Relaxed structures: I41/amd HfSiO4(110) on P42/mnm MgF2(100)

1 cell of HfSiO4(110) on 2 of MgF2(100), with [1-11] along [01-1]; the film is strained by +1.5% and −1.1% in the plane and +0.1% along its normal. The learned potential PET-MAD placed the film on the substrate, for up to three pairs of terminations. DFT then relaxed up to 6 Å on each side of the interface, with the rest of the substrate held and the rest of the film rigid, and the same atoms of each slab alone.

The interface (32 F, 8 Hf, 16 Mg, 32 O and 8 Si atoms), relaxed in r2SCAN+rVV10:
96
Lattice="3.0267 4.5863 0 -3.0267 4.5863 0 0 0 50.4" pbc="T T F"
F -0.001 1.638 6.813
F -0.001 6.224 6.813
Mg -1.514 6.823 7.795
Mg 1.513 6.823 7.795
F 0 3.308 8.642
F 0 7.894 8.642
F -1.514 5.539 9.254
F 1.513 5.539 9.254
Mg -0.001 0.003 10.133
Mg -0.001 4.589 10.133
F -1.514 3.659 11.021
F 1.513 3.659 11.021
F 0 1.375 11.542
F 0 5.961 11.542
Mg -1.513 2.293 12.442
Mg 1.513 2.293 12.442
F 0 3.198 13.347
F 0 7.784 13.347
F -1.513 5.491 13.831
F 1.513 5.491 13.831
Mg 0 0 14.736
Mg 0 4.586 14.736
F -1.513 3.682 15.64
F 1.513 3.682 15.64
F 0 1.388 16.124
F 0 5.975 16.124
Mg -1.513 2.293 17.029
Mg 1.513 2.293 17.029
F 0 3.198 17.933
F 0 7.784 17.933
F -1.513 5.491 18.417
F 1.513 5.491 18.417
Mg 0 0 19.322
Mg 0 4.586 19.322
F -1.505 3.697 20.248
F 1.506 3.676 20.246
F -0.013 1.369 20.737
F 0.013 6.012 20.674
Mg -1.504 2.316 21.64
Mg -1.515 6.846 21.633
F -0.014 7.749 22.54
F 0.029 3.111 22.644
F -1.45 5.324 22.915
F 1.401 5.504 23.008
Mg 2.948 4.658 23.706
Mg -0.055 4.669 24.211
F 1.65 3.788 24.867
F -2.39 5.504 25.202
O -0.741 3.259 25.46
O 0.067 6.195 25.514
Si 1.18 7.047 26.338
Hf 1.188 2.439 26.45
O 0.085 7.922 27.212
O -0.784 1.649 27.294
O 0.751 3.918 27.841
O -1.429 5.612 27.889
Si -0.339 4.743 28.727
Hf 2.683 4.754 28.709
O -1.422 3.877 29.567
O 0.74 5.588 29.591
O 0.096 1.588 30.189
O -0.78 7.894 30.174
Si 1.173 2.453 31.045
Hf 1.173 7.039 31.046
O 0.065 3.264 31.916
O -0.746 6.223 31.913
O -2.26 3.93 32.487
O 1.577 5.556 32.485
Hf -0.34 4.747 33.355
Si 2.685 4.744 33.356
O 1.62 3.868 34.214
O -2.303 5.625 34.212
O -0.788 3.332 34.828
O 0.108 6.161 34.826
Hf 1.173 2.452 35.685
Si 1.173 7.039 35.684
O -0.746 1.637 36.551
O 0.065 7.851 36.555
O 0.767 3.93 37.126
O -1.449 5.556 37.123
Si -0.341 4.744 37.994
Hf 2.687 4.747 37.994
O -1.42 3.893 38.86
O 0.736 5.6 38.859
O 0.092 1.608 39.455
O -0.772 7.886 39.455
Si 1.174 2.453 40.309
Hf 1.173 7.04 40.337
O 0.088 3.329 41.159
O -0.767 6.166 41.161
O -2.378 3.793 41.831
O 1.696 5.706 41.839
Hf -0.337 4.747 42.555
Si 2.688 4.747 42.799
O 1.365 4.16 43.587
O -2.043 5.327 43.59

The strained slab of I41/amd HfSiO4(110) alone (8 Hf, 32 O and 8 Si atoms), relaxed in r2SCAN+rVV10:
48
Lattice="3.0267 4.5863 0 -3.0267 4.5863 0 0 0 32" pbc="T T F"
O -0.531 3.047 6.946
O -0.144 6.435 6.947
Si 1.176 7.035 7.727
Hf 1.176 2.448 7.962
O -0.857 1.492 8.687
O 0.182 7.991 8.687
O 0.751 3.868 9.362
O -1.426 5.615 9.362
Si -0.338 4.741 10.211
Hf 2.689 4.742 10.189
O -1.415 3.89 11.066
O 0.74 5.594 11.065
O 0.098 1.593 11.659
O -0.773 7.891 11.66
Si 1.176 2.448 12.526
Hf 1.176 7.034 12.527
O 0.068 3.26 13.397
O -0.744 6.219 13.394
O -2.257 3.926 13.968
O 1.58 5.552 13.965
Hf -0.337 4.743 14.836
Si 2.688 4.74 14.836
O 1.623 3.864 15.695
O -2.3 5.62 15.692
O -0.786 3.328 16.308
O 0.111 6.157 16.306
Hf 1.176 2.448 17.165
Si 1.176 7.035 17.165
O -0.744 1.632 18.032
O 0.068 7.846 18.035
O 0.769 3.926 18.606
O -1.447 5.552 18.604
Si -0.339 4.74 19.475
Hf 2.689 4.743 19.474
O -1.417 3.889 20.341
O 0.738 5.595 20.34
O 0.095 1.603 20.935
O -0.77 7.881 20.935
Si 1.176 2.449 21.79
Hf 1.176 7.036 21.818
O 0.09 3.324 22.64
O -0.765 6.161 22.642
O -2.375 3.788 23.311
O 1.698 5.702 23.32
Hf -0.335 4.743 24.036
Si 2.69 4.742 24.28
O 1.368 4.155 25.067
O -2.041 5.323 25.07
